Relaxed structures from a DFT study of an adlayer of NH3 on Ni-terminated δ-Ni2Si(100) (axes b < a < c)

They can include metastable forms and reference structures, such as a clean host or a free molecule. Learned potentials proposed many of the starting structures, and made any amorphous part.

A slab (H3NNi48Si24), relaxed in rev-vdW-DF2 with the first 32 atoms held:
76
Lattice="10.2355 0 0 -0.551 10.2207 0 0 0 22.5" pbc="T T F"
Ni 0.311 1.679 6
Ni 7.85 4.234 6
Ni 5.154 6.789 6
Ni 2.457 9.344 6
Ni 4.737 0.949 6.646
Ni 2.041 3.504 6.646
Ni 9.58 6.059 6.646
Ni 6.883 8.614 6.646
Si 9.008 0.055 6.872
Si 6.311 2.61 6.872
Si 3.615 5.165 6.872
Si 0.918 7.72 6.872
Si 2.542 1.332 7.232
Si -0.155 3.887 7.232
Si 7.384 6.443 7.232
Si 4.687 8.998 7.232
Ni 8.507 2.226 7.459
Ni 5.81 4.782 7.459
Ni 3.114 7.337 7.459
Ni 0.417 9.892 7.459
Ni 6.777 0.401 8.104
Ni 4.081 2.956 8.104
Ni 1.384 5.511 8.104
Ni 8.923 8.067 8.104
Ni 0.762 2.154 8.508
Ni 8.3 4.709 8.508
Ni 5.604 7.264 8.508
Ni 2.907 9.819 8.508
Ni 9.268 0.329 9.154
Ni 6.571 2.884 9.154
Ni 3.874 5.439 9.154
Ni 1.178 7.994 9.154
Si 4.995 1.224 9.348
Si 2.302 3.776 9.348
Si 9.843 6.329 9.329
Si 7.139 8.892 9.329
Si 8.733 2.465 9.787
Si 6.035 5.019 9.792
Si 3.34 7.575 9.787
Si 0.636 10.124 9.791
Ni 2.773 1.576 9.93
Ni 0.081 4.132 9.926
Ni 7.619 6.69 9.907
Ni 4.919 9.246 9.926
Ni 7.189 0.848 10.53
Ni 4.499 3.398 10.538
Ni 1.809 5.947 10.53
Ni 9.324 8.49 10.593
Ni 0.348 1.723 11.039
Ni 7.888 4.27 11.047
Ni 5.188 6.829 11.046
Ni 2.499 9.383 11.039
Ni 4.714 0.927 11.578
Ni 2.02 3.479 11.579
Ni 9.554 6.037 11.554
Ni 6.862 8.588 11.555
Ni 8.478 2.191 12.22
Ni 5.783 4.753 12.22
Si 7.371 6.429 12.218
Ni 3.081 7.306 12.219
Si 0.842 7.651 12.236
Ni 0.399 9.873 12.206
Si 8.391 10.195 12.239
Si 2.528 1.317 12.265
Si 6.241 2.537 12.291
Si -0.176 3.869 12.255
Si 3.546 5.091 12.292
Si 4.671 8.975 12.256
Ni 6.743 0.354 12.883
Ni 4.043 2.917 12.906
Ni 1.339 5.475 12.883
Ni 8.89 8.03 12.991
N 8.838 7.964 14.992
H 9.048 7.021 15.332
H 7.913 8.227 15.342
H 9.524 8.606 15.399

A slab (H6N2Ni48Si24), relaxed in rev-vdW-DF2 with the first 32 atoms held:
80
Lattice="10.2355 0 0 -0.551 10.2207 0 0 0 22.5" pbc="T T F"
Ni 0.311 1.679 6
Ni 7.85 4.234 6
Ni 5.154 6.789 6
Ni 2.457 9.344 6
Ni 4.737 0.949 6.646
Ni 2.041 3.504 6.646
Ni 9.58 6.059 6.646
Ni 6.883 8.614 6.646
Si 9.008 0.055 6.872
Si 6.311 2.61 6.872
Si 3.615 5.165 6.872
Si 0.918 7.72 6.872
Si 2.542 1.332 7.232
Si -0.155 3.887 7.232
Si 7.384 6.443 7.232
Si 4.687 8.998 7.232
Ni 8.507 2.226 7.459
Ni 5.81 4.782 7.459
Ni 3.114 7.337 7.459
Ni 0.417 9.892 7.459
Ni 6.777 0.401 8.104
Ni 4.081 2.956 8.104
Ni 1.384 5.511 8.104
Ni 8.923 8.067 8.104
Ni 0.762 2.154 8.508
Ni 8.3 4.709 8.508
Ni 5.604 7.264 8.508
Ni 2.907 9.819 8.508
Ni 9.268 0.329 9.154
Ni 6.571 2.884 9.154
Ni 3.874 5.439 9.154
Ni 1.178 7.994 9.154
Si 4.993 1.224 9.329
Si 2.302 3.774 9.329
Si 9.835 6.334 9.329
Si 7.144 8.885 9.329
Si 8.727 2.459 9.792
Si 6.038 5.022 9.785
Si 3.334 7.569 9.792
Si 0.645 10.133 9.784
Ni 2.776 1.579 9.927
Ni 0.078 4.133 9.908
Ni 7.618 6.689 9.927
Ni 4.92 9.244 9.908
Ni 4.502 3.401 10.523
Ni 9.344 8.511 10.523
Ni 7.181 0.827 10.59
Ni 1.788 5.937 10.59
Ni 0.355 1.715 11.041
Ni 7.884 4.279 11.041
Ni 5.197 6.825 11.041
Ni 2.491 9.39 11.041
Ni 4.72 0.926 11.555
Ni 2.019 3.485 11.555
Ni 9.562 6.036 11.555
Ni 6.861 8.595 11.555
Ni 8.493 2.212 12.213
Si 6.249 2.536 12.243
Si -0.163 3.879 12.221
Ni 5.781 4.751 12.231
Si 3.544 5.099 12.242
Ni 3.099 7.322 12.213
Si 0.856 7.646 12.241
Si 4.679 8.989 12.221
Ni 0.388 9.861 12.231
Si 8.387 10.209 12.241
Si 2.526 1.315 12.26
Si 7.368 6.426 12.26
Ni 4.045 2.919 12.869
Ni 8.887 8.029 12.868
Ni 6.749 0.37 12.983
Ni 1.355 5.481 12.983
N 6.695 0.297 14.987
N 1.291 5.418 14.987
H 5.756 0.518 15.329
H 1.565 4.492 15.325
H 0.344 5.619 15.321
H 6.399 9.583 15.316
H 7.351 0.97 15.391
H 1.927 6.109 15.391

A slab (H6N2Ni48Si24), relaxed in rev-vdW-DF2 with the first 32 atoms held:
80
Lattice="10.2355 0 0 -0.551 10.2207 0 0 0 22.5" pbc="T T F"
Ni 0.311 1.679 6
Ni 7.85 4.234 6
Ni 5.154 6.789 6
Ni 2.457 9.344 6
Ni 4.737 0.949 6.646
Ni 2.041 3.504 6.646
Ni 9.58 6.059 6.646
Ni 6.883 8.614 6.646
Si 9.008 0.055 6.872
Si 6.311 2.61 6.872
Si 3.615 5.165 6.872
Si 0.918 7.72 6.872
Si 2.542 1.332 7.232
Si -0.155 3.887 7.232
Si 7.384 6.443 7.232
Si 4.687 8.998 7.232
Ni 8.507 2.226 7.459
Ni 5.81 4.782 7.459
Ni 3.114 7.337 7.459
Ni 0.417 9.892 7.459
Ni 6.777 0.401 8.104
Ni 4.081 2.956 8.104
Ni 1.384 5.511 8.104
Ni 8.923 8.067 8.104
Ni 0.762 2.154 8.508
Ni 8.3 4.709 8.508
Ni 5.604 7.264 8.508
Ni 2.907 9.819 8.508
Ni 9.268 0.329 9.154
Ni 6.571 2.884 9.154
Ni 3.874 5.439 9.154
Ni 1.178 7.994 9.154
Si 4.993 1.224 9.33
Si 2.302 3.775 9.33
Si 9.836 6.335 9.33
Si 7.144 8.885 9.33
Si 8.726 2.458 9.793
Si 6.038 5.022 9.785
Si 3.333 7.568 9.793
Si 0.645 10.132 9.785
Ni 2.775 1.579 9.927
Ni 0.078 4.133 9.908
Ni 7.618 6.689 9.927
Ni 4.92 9.243 9.908
Ni 4.501 3.4 10.522
Ni 9.343 8.51 10.523
Ni 7.181 0.827 10.591
Ni 1.787 5.937 10.591
Ni 0.354 1.715 11.042
Ni 7.884 4.279 11.041
Ni 5.197 6.825 11.041
Ni 2.491 9.389 11.042
Ni 4.72 0.926 11.555
Ni 2.018 3.485 11.555
Ni 9.562 6.036 11.555
Ni 6.861 8.595 11.555
Ni 8.492 2.211 12.214
Si 6.248 2.535 12.246
Si -0.164 3.878 12.221
Ni 5.78 4.75 12.231
Si 3.543 5.098 12.245
Ni 3.099 7.321 12.214
Si 0.855 7.646 12.246
Si 4.679 8.988 12.22
Ni 0.387 9.86 12.23
Si 8.386 10.209 12.246
Si 2.525 1.315 12.26
Si 7.367 6.425 12.259
Ni 4.044 2.918 12.869
Ni 8.886 8.028 12.869
Ni 6.748 0.369 12.984
Ni 1.354 5.48 12.984
N 6.68 0.305 14.988
N 1.296 5.411 14.988
H 5.731 0.501 15.32
H 1.532 4.473 15.321
H 0.361 5.651 15.326
H 6.406 9.6 15.325
H 7.313 0.998 15.395
H 1.963 6.073 15.393

A slab (H6N2Ni48Si24), relaxed in rev-vdW-DF2 with the first 32 atoms held:
80
Lattice="10.2355 0 0 -0.551 10.2207 0 0 0 22.5" pbc="T T F"
Ni 0.311 1.679 6
Ni 7.85 4.234 6
Ni 5.154 6.789 6
Ni 2.457 9.344 6
Ni 4.737 0.949 6.646
Ni 2.041 3.504 6.646
Ni 9.58 6.059 6.646
Ni 6.883 8.614 6.646
Si 9.008 0.055 6.872
Si 6.311 2.61 6.872
Si 3.615 5.165 6.872
Si 0.918 7.72 6.872
Si 2.542 1.332 7.232
Si -0.155 3.887 7.232
Si 7.384 6.443 7.232
Si 4.687 8.998 7.232
Ni 8.507 2.226 7.459
Ni 5.81 4.782 7.459
Ni 3.114 7.337 7.459
Ni 0.417 9.892 7.459
Ni 6.777 0.401 8.104
Ni 4.081 2.956 8.104
Ni 1.384 5.511 8.104
Ni 8.923 8.067 8.104
Ni 0.762 2.154 8.508
Ni 8.3 4.709 8.508
Ni 5.604 7.264 8.508
Ni 2.907 9.819 8.508
Ni 9.268 0.329 9.154
Ni 6.571 2.884 9.154
Ni 3.874 5.439 9.154
Ni 1.178 7.994 9.154
Si 4.998 1.224 9.317
Si 2.293 3.782 9.327
Si 9.837 6.331 9.35
Si 7.147 8.882 9.327
Si 8.727 2.461 9.789
Si 6.032 5.014 9.789
Si 3.34 7.577 9.788
Si 0.645 10.131 9.788
Ni 2.776 1.583 9.905
Ni 0.074 4.133 9.931
Ni 7.617 6.684 9.931
Ni 4.925 9.245 9.905
Ni 1.798 5.964 10.527
Ni 9.353 8.504 10.527
Ni 7.185 0.822 10.586
Ni 4.479 3.386 10.586
Ni 0.349 1.715 11.041
Ni 7.894 4.28 11.035
Ni 5.188 6.829 11.041
Ni 2.492 9.381 11.048
Ni 4.72 0.93 11.54
Ni 2.018 3.479 11.55
Ni 9.561 6.04 11.582
Ni 6.859 8.591 11.55
Si 2.535 1.313 12.212
Ni 8.485 2.212 12.212
Si 6.24 2.535 12.237
Ni 5.796 4.759 12.212
Si 3.553 5.095 12.208
Ni 3.087 7.31 12.234
Si 4.669 8.99 12.212
Ni 0.392 9.864 12.234
Si 8.39 10.21 12.207
Si -0.164 3.871 12.269
Si 7.368 6.433 12.268
Si 0.85 7.649 12.312
Ni 1.36 5.467 12.882
Ni 8.88 8.04 12.881
Ni 6.739 0.371 12.974
Ni 4.053 2.917 12.973
N 6.91 0.082 14.958
N 3.755 3.067 14.958
H 2.843 3.518 15.087
H 6.863 9.419 15.086
H 6.014 0.005 15.447
H 7.461 0.825 15.396
H 3.732 2.167 15.444
H 4.464 3.661 15.397

A slab (H6N2Ni48Si24), relaxed in rev-vdW-DF2 with the first 32 atoms held:
80
Lattice="10.2355 0 0 -0.551 10.2207 0 0 0 22.5" pbc="T T F"
Ni 0.311 1.679 6
Ni 7.85 4.234 6
Ni 5.154 6.789 6
Ni 2.457 9.344 6
Ni 4.737 0.949 6.646
Ni 2.041 3.504 6.646
Ni 9.58 6.059 6.646
Ni 6.883 8.614 6.646
Si 9.008 0.055 6.872
Si 6.311 2.61 6.872
Si 3.615 5.165 6.872
Si 0.918 7.72 6.872
Si 2.542 1.332 7.232
Si -0.155 3.887 7.232
Si 7.384 6.443 7.232
Si 4.687 8.998 7.232
Ni 8.507 2.226 7.459
Ni 5.81 4.782 7.459
Ni 3.114 7.337 7.459
Ni 0.417 9.892 7.459
Ni 6.777 0.401 8.104
Ni 4.081 2.956 8.104
Ni 1.384 5.511 8.104
Ni 8.923 8.067 8.104
Ni 0.762 2.154 8.508
Ni 8.3 4.709 8.508
Ni 5.604 7.264 8.508
Ni 2.907 9.819 8.508
Ni 9.268 0.329 9.154
Ni 6.571 2.884 9.154
Ni 3.874 5.439 9.154
Ni 1.178 7.994 9.154
Si 5.002 1.216 9.328
Si 2.301 3.779 9.316
Si 9.832 6.337 9.327
Si 7.141 8.886 9.349
Si 8.735 2.465 9.788
Si 6.03 5.016 9.79
Si 3.336 7.569 9.789
Si 0.643 10.132 9.788
Ni 2.779 1.58 9.905
Ni 0.08 4.138 9.905
Ni 7.613 6.688 9.931
Ni 4.92 9.239 9.931
Ni 7.207 0.839 10.527
Ni 9.337 8.519 10.527
Ni 4.489 3.377 10.586
Ni 1.782 5.941 10.586
Ni 0.346 1.716 11.048
Ni 7.888 4.271 11.041
Ni 5.197 6.835 11.036
Ni 2.492 9.385 11.041
Ni 2.024 3.486 11.539
Ni 4.713 0.925 11.551
Ni 9.557 6.034 11.551
Ni 6.865 8.595 11.581
Si 2.522 1.325 12.212
Ni 8.481 2.199 12.234
Si 6.243 2.544 12.209
Si -0.161 3.867 12.212
Ni 5.789 4.766 12.212
Si 3.545 5.091 12.236
Ni 3.099 7.315 12.212
Si 0.856 7.649 12.209
Ni 0.391 9.865 12.234
Si 7.375 6.427 12.269
Si 4.672 8.988 12.269
Si 8.39 10.204 12.311
Ni 6.735 0.374 12.882
Ni 8.898 8.023 12.882
Ni 4.041 2.927 12.974
Ni 1.356 5.47 12.974
N 4.211 2.633 14.957
N 1.051 5.626 14.957
H 4.751 1.77 15.081
H 0.142 6.083 15.079
H 3.316 2.515 15.438
H 4.728 3.393 15.407
H 1.02 4.727 15.445
H 1.761 6.215 15.4

A slab (H9N3Ni48Si24), relaxed in rev-vdW-DF2 with the first 32 atoms held:
84
Lattice="10.2355 0 0 -0.551 10.2207 0 0 0 22.5" pbc="T T F"
Ni 0.311 1.679 6
Ni 7.85 4.234 6
Ni 5.154 6.789 6
Ni 2.457 9.344 6
Ni 4.737 0.949 6.646
Ni 2.041 3.504 6.646
Ni 9.58 6.059 6.646
Ni 6.883 8.614 6.646
Si 9.008 0.055 6.872
Si 6.311 2.61 6.872
Si 3.615 5.165 6.872
Si 0.918 7.72 6.872
Si 2.542 1.332 7.232
Si -0.155 3.887 7.232
Si 7.384 6.443 7.232
Si 4.687 8.998 7.232
Ni 8.507 2.226 7.459
Ni 5.81 4.782 7.459
Ni 3.114 7.337 7.459
Ni 0.417 9.892 7.459
Ni 6.777 0.401 8.104
Ni 4.081 2.956 8.104
Ni 1.384 5.511 8.104
Ni 8.923 8.067 8.104
Ni 0.762 2.154 8.508
Ni 8.3 4.709 8.508
Ni 5.604 7.264 8.508
Ni 2.907 9.819 8.508
Ni 9.268 0.329 9.154
Ni 6.571 2.884 9.154
Ni 3.874 5.439 9.154
Ni 1.178 7.994 9.154
Si 4.997 1.215 9.324
Si 2.302 3.777 9.315
Si 9.838 6.334 9.315
Si 7.134 8.888 9.323
Si 8.738 2.47 9.782
Si 6.031 5.017 9.79
Si 3.336 7.571 9.788
Si 0.64 10.125 9.789
Ni 2.777 1.579 9.905
Ni 0.083 4.139 9.904
Ni 7.617 6.691 9.905
Ni 4.917 9.241 9.933
Ni 7.204 0.852 10.514
Ni 4.493 3.38 10.584
Ni 1.789 5.939 10.582
Ni 9.324 8.502 10.584
Ni 0.343 1.72 11.043
Ni 7.89 4.267 11.043
Ni 5.195 6.833 11.039
Ni 2.498 9.388 11.039
Ni 4.716 0.929 11.548
Ni 2.028 3.486 11.539
Ni 9.561 6.045 11.538
Ni 6.864 8.593 11.547
Si 2.525 1.33 12.215
Si 6.249 2.548 12.198
Si -0.164 3.877 12.207
Ni 5.793 4.767 12.226
Si 3.551 5.096 12.225
Si 7.382 6.426 12.215
Ni 3.098 7.321 12.214
Si 0.852 7.654 12.218
Ni 0.403 9.875 12.227
Si 8.398 10.211 12.195
Ni 8.485 2.205 12.256
Si 4.68 8.991 12.283
Ni 6.75 0.373 12.857
Ni 4.042 2.93 12.973
Ni 1.356 5.482 12.956
Ni 8.898 8.027 12.972
H 4.935 1.682 14.916
N 4.322 2.508 14.929
N 8.437 8.302 14.923
H 7.553 8.826 14.886
N 1.246 5.444 14.962
H 1.529 4.531 15.326
H 0.282 5.619 15.259
H 4.816 3.255 15.425
H 1.85 6.163 15.368
H 9.125 8.885 15.407
H 3.477 2.263 15.452
H 8.275 7.453 15.472

A slab (H9N3Ni48Si24), relaxed in rev-vdW-DF2 with the first 32 atoms held:
84
Lattice="10.2355 0 0 -0.551 10.2207 0 0 0 22.5" pbc="T T F"
Ni 0.311 1.679 6
Ni 7.85 4.234 6
Ni 5.154 6.789 6
Ni 2.457 9.344 6
Ni 4.737 0.949 6.646
Ni 2.041 3.504 6.646
Ni 9.58 6.059 6.646
Ni 6.883 8.614 6.646
Si 9.008 0.055 6.872
Si 6.311 2.61 6.872
Si 3.615 5.165 6.872
Si 0.918 7.72 6.872
Si 2.542 1.332 7.232
Si -0.155 3.887 7.232
Si 7.384 6.443 7.232
Si 4.687 8.998 7.232
Ni 8.507 2.226 7.459
Ni 5.81 4.782 7.459
Ni 3.114 7.337 7.459
Ni 0.417 9.892 7.459
Ni 6.777 0.401 8.104
Ni 4.081 2.956 8.104
Ni 1.384 5.511 8.104
Ni 8.923 8.067 8.104
Ni 0.762 2.154 8.508
Ni 8.3 4.709 8.508
Ni 5.604 7.264 8.508
Ni 2.907 9.819 8.508
Ni 9.268 0.329 9.154
Ni 6.571 2.884 9.154
Ni 3.874 5.439 9.154
Ni 1.178 7.994 9.154
Si 4.998 1.222 9.315
Si 2.299 3.779 9.315
Si 9.831 6.333 9.323
Si 7.143 8.88 9.323
Si 8.728 2.462 9.79
Si 6.032 5.016 9.788
Si 3.337 7.57 9.79
Si 0.648 10.136 9.782
Ni 2.78 1.583 9.904
Ni 0.078 4.135 9.905
Ni 7.614 6.685 9.933
Ni 4.923 9.244 9.905
Ni 9.35 8.517 10.514
Ni 7.19 0.825 10.585
Ni 4.486 3.383 10.582
Ni 1.785 5.946 10.584
Ni 0.35 1.712 11.043
Ni 7.891 4.278 11.039
Ni 5.195 6.833 11.039
Ni 2.488 9.386 11.043
Ni 4.724 0.93 11.539
Ni 2.022 3.489 11.538
Ni 9.56 6.037 11.548
Ni 6.862 8.594 11.547
Si 2.532 1.322 12.207
Ni 8.49 2.211 12.228
Si 6.248 2.541 12.221
Si -0.157 3.87 12.214
Ni 5.795 4.765 12.214
Si 3.549 5.098 12.22
Ni 3.099 7.319 12.226
Si 0.859 7.654 12.199
Si 4.67 8.995 12.215
Si 8.395 10.213 12.195
Si 7.377 6.435 12.283
Ni 0.396 9.869 12.256
Ni 8.895 8.038 12.857
Ni 6.738 0.374 12.973
Ni 4.051 2.928 12.956
Ni 1.359 5.471 12.972
N 0.921 5.723 14.928
H 0.044 6.259 14.917
H 7.093 9.319 14.886
N 6.483 10.147 14.924
N 4.004 2.837 14.962
H 4.407 1.95 15.275
H 3.043 2.89 15.31
H 7.539 0.662 15.427
H 4.546 3.604 15.369
H 1.625 6.283 15.416
H 0.756 4.862 15.457
H 5.646 9.894 15.456

A slab (H9N3Ni48Si24), relaxed in rev-vdW-DF2 with the first 32 atoms held:
84
Lattice="10.2355 0 0 -0.551 10.2207 0 0 0 22.5" pbc="T T F"
Ni 0.311 1.679 6
Ni 7.85 4.234 6
Ni 5.154 6.789 6
Ni 2.457 9.344 6
Ni 4.737 0.949 6.646
Ni 2.041 3.504 6.646
Ni 9.58 6.059 6.646
Ni 6.883 8.614 6.646
Si 9.008 0.055 6.872
Si 6.311 2.61 6.872
Si 3.615 5.165 6.872
Si 0.918 7.72 6.872
Si 2.542 1.332 7.232
Si -0.155 3.887 7.232
Si 7.384 6.443 7.232
Si 4.687 8.998 7.232
Ni 8.507 2.226 7.459
Ni 5.81 4.782 7.459
Ni 3.114 7.337 7.459
Ni 0.417 9.892 7.459
Ni 6.777 0.401 8.104
Ni 4.081 2.956 8.104
Ni 1.384 5.511 8.104
Ni 8.923 8.067 8.104
Ni 0.762 2.154 8.508
Ni 8.3 4.709 8.508
Ni 5.604 7.264 8.508
Ni 2.907 9.819 8.508
Ni 9.268 0.329 9.154
Ni 6.571 2.884 9.154
Ni 3.874 5.439 9.154
Ni 1.178 7.994 9.154
Si 4.998 1.222 9.315
Si 2.3 3.779 9.315
Si 9.831 6.333 9.324
Si 7.143 8.88 9.323
Si 8.728 2.462 9.79
Si 6.032 5.016 9.788
Si 3.337 7.57 9.79
Si 0.648 10.136 9.782
Ni 2.78 1.583 9.905
Ni 0.078 4.135 9.905
Ni 7.614 6.685 9.933
Ni 4.923 9.244 9.905
Ni 9.35 8.517 10.514
Ni 7.19 0.825 10.584
Ni 4.486 3.383 10.582
Ni 1.785 5.946 10.584
Ni 0.35 1.712 11.043
Ni 7.892 4.278 11.039
Ni 5.195 6.833 11.039
Ni 2.488 9.386 11.043
Ni 4.725 0.93 11.539
Ni 2.023 3.49 11.538
Ni 9.561 6.037 11.548
Ni 6.862 8.594 11.547
Si 2.532 1.322 12.208
Ni 8.49 2.212 12.228
Si 6.248 2.541 12.219
Si -0.157 3.87 12.214
Ni 5.795 4.765 12.214
Si 3.549 5.098 12.222
Ni 3.1 7.32 12.226
Si 0.859 7.654 12.2
Si 4.671 8.995 12.215
Si 8.396 10.213 12.195
Si 7.377 6.435 12.283
Ni 0.396 9.869 12.256
Ni 8.896 8.038 12.857
Ni 6.738 0.374 12.973
Ni 4.051 2.928 12.956
Ni 1.36 5.471 12.972
N 0.926 5.722 14.929
H 0.048 6.256 14.921
H 7.1 9.317 14.881
N 6.487 10.143 14.923
N 4.022 2.822 14.962
H 4.39 1.915 15.259
H 3.069 2.913 15.324
H 7.541 0.657 15.428
H 4.602 3.56 15.369
H 1.63 6.285 15.414
H 0.766 4.861 15.458
H 5.652 9.884 15.455

A slab (H9N3Ni48Si24), relaxed in rev-vdW-DF2 with the first 32 atoms held:
84
Lattice="10.2355 0 0 -0.551 10.2207 0 0 0 22.5" pbc="T T F"
Ni 0.311 1.679 6
Ni 7.85 4.234 6
Ni 5.154 6.789 6
Ni 2.457 9.344 6
Ni 4.737 0.949 6.646
Ni 2.041 3.504 6.646
Ni 9.58 6.059 6.646
Ni 6.883 8.614 6.646
Si 9.008 0.055 6.872
Si 6.311 2.61 6.872
Si 3.615 5.165 6.872
Si 0.918 7.72 6.872
Si 2.542 1.332 7.232
Si -0.155 3.887 7.232
Si 7.384 6.443 7.232
Si 4.687 8.998 7.232
Ni 8.507 2.226 7.459
Ni 5.81 4.782 7.459
Ni 3.114 7.337 7.459
Ni 0.417 9.892 7.459
Ni 6.777 0.401 8.104
Ni 4.081 2.956 8.104
Ni 1.384 5.511 8.104
Ni 8.923 8.067 8.104
Ni 0.762 2.154 8.508
Ni 8.3 4.709 8.508
Ni 5.604 7.264 8.508
Ni 2.907 9.819 8.508
Ni 9.268 0.329 9.154
Ni 6.571 2.884 9.154
Ni 3.874 5.439 9.154
Ni 1.178 7.994 9.154
Si 4.998 1.222 9.315
Si 2.299 3.779 9.315
Si 9.831 6.333 9.323
Si 7.143 8.88 9.324
Si 8.728 2.462 9.79
Si 6.033 5.016 9.788
Si 3.337 7.57 9.79
Si 0.648 10.136 9.782
Ni 2.78 1.583 9.905
Ni 0.078 4.135 9.905
Ni 7.614 6.685 9.933
Ni 4.923 9.244 9.905
Ni 9.35 8.518 10.514
Ni 7.19 0.825 10.584
Ni 4.485 3.384 10.582
Ni 1.785 5.947 10.584
Ni 0.351 1.712 11.043
Ni 7.892 4.278 11.039
Ni 5.195 6.833 11.039
Ni 2.488 9.385 11.043
Ni 4.724 0.93 11.538
Ni 2.023 3.49 11.539
Ni 9.561 6.037 11.547
Ni 6.862 8.594 11.548
Si 2.532 1.322 12.208
Ni 8.491 2.212 12.226
Si 6.248 2.541 12.221
Si -0.157 3.871 12.216
Ni 5.795 4.765 12.214
Si 3.55 5.098 12.22
Ni 3.1 7.32 12.227
Si 0.859 7.656 12.194
Si 4.671 8.995 12.215
Si 8.395 10.213 12.2
Si 7.377 6.435 12.283
Ni 0.396 9.87 12.256
Ni 8.896 8.038 12.857
Ni 6.738 0.375 12.972
Ni 4.054 2.926 12.956
Ni 1.36 5.471 12.973
N 0.899 5.748 14.924
H 0.042 6.316 14.885
H 7.044 9.327 14.919
N 6.462 10.174 14.929
N 3.957 2.881 14.962
H 4.088 1.931 15.317
H 3.037 3.21 15.266
H 7.537 0.687 15.414
H 4.673 3.489 15.369
H 1.609 6.29 15.424
H 0.689 4.901 15.458
H 5.612 9.966 15.459

A slab (H12N4Ni48Si24), relaxed in rev-vdW-DF2 with the first 32 atoms held:
88
Lattice="10.2355 0 0 -0.551 10.2207 0 0 0 22.5" pbc="T T F"
Ni 0.311 1.679 6
Ni 7.85 4.234 6
Ni 5.154 6.789 6
Ni 2.457 9.344 6
Ni 4.737 0.949 6.646
Ni 2.041 3.504 6.646
Ni 9.58 6.059 6.646
Ni 6.883 8.614 6.646
Si 9.008 0.055 6.872
Si 6.311 2.61 6.872
Si 3.615 5.165 6.872
Si 0.918 7.72 6.872
Si 2.542 1.332 7.232
Si -0.155 3.887 7.232
Si 7.384 6.443 7.232
Si 4.687 8.998 7.232
Ni 8.507 2.226 7.459
Ni 5.81 4.782 7.459
Ni 3.114 7.337 7.459
Ni 0.417 9.892 7.459
Ni 6.777 0.401 8.104
Ni 4.081 2.956 8.104
Ni 1.384 5.511 8.104
Ni 8.923 8.067 8.104
Ni 0.762 2.154 8.508
Ni 8.3 4.709 8.508
Ni 5.604 7.264 8.508
Ni 2.907 9.819 8.508
Ni 9.268 0.329 9.154
Ni 6.571 2.884 9.154
Ni 3.874 5.439 9.154
Ni 1.178 7.994 9.154
Si 4.993 1.222 9.309
Si 2.298 3.775 9.306
Si 9.835 6.332 9.309
Si 7.14 8.886 9.306
Si 8.733 2.463 9.785
Si 6.037 5.017 9.783
Si 3.34 7.573 9.785
Si 0.644 10.128 9.784
Ni 2.774 1.581 9.908
Ni 0.08 4.139 9.901
Ni 7.616 6.691 9.908
Ni 4.922 9.249 9.901
Ni 7.183 0.841 10.579
Ni 4.488 3.392 10.577
Ni 1.79 5.951 10.579
Ni 9.33 8.503 10.577
Ni 0.351 1.718 11.04
Ni 7.893 4.273 11.041
Ni 5.193 6.829 11.04
Ni 2.5 9.384 11.041
Ni 4.72 0.936 11.533
Ni 2.026 3.489 11.53
Ni 9.562 6.046 11.533
Ni 6.868 8.599 11.53
Si 8.952 0 12.155
Si 2.543 1.326 12.224
Ni 8.493 2.216 12.244
Si 6.254 2.55 12.175
Si -0.154 3.874 12.206
Ni 5.801 4.771 12.233
Si 3.559 5.111 12.155
Si 7.385 6.436 12.224
Ni 3.1 7.326 12.244
Si 0.861 7.66 12.176
Si 4.688 8.985 12.206
Ni 0.408 9.881 12.233
Ni 6.763 0.359 12.956
Ni 4.066 2.923 12.958
Ni 1.37 5.469 12.956
Ni 8.908 8.034 12.958
H 5.326 1.074 14.753
H 2.963 3.997 14.829
H -0.067 6.184 14.753
H 7.801 9.105 14.828
N 6.218 0.587 14.907
N 3.684 3.273 14.929
N 0.825 5.697 14.907
N 8.526 8.383 14.929
H 6.834 1.205 15.443
H 4.474 3.682 15.436
H 0.636 4.85 15.45
H 1.441 6.315 15.443
H 9.314 8.794 15.435
H 3.292 2.501 15.475
H 8.136 7.61 15.476
H 5.478 9.961 15.45
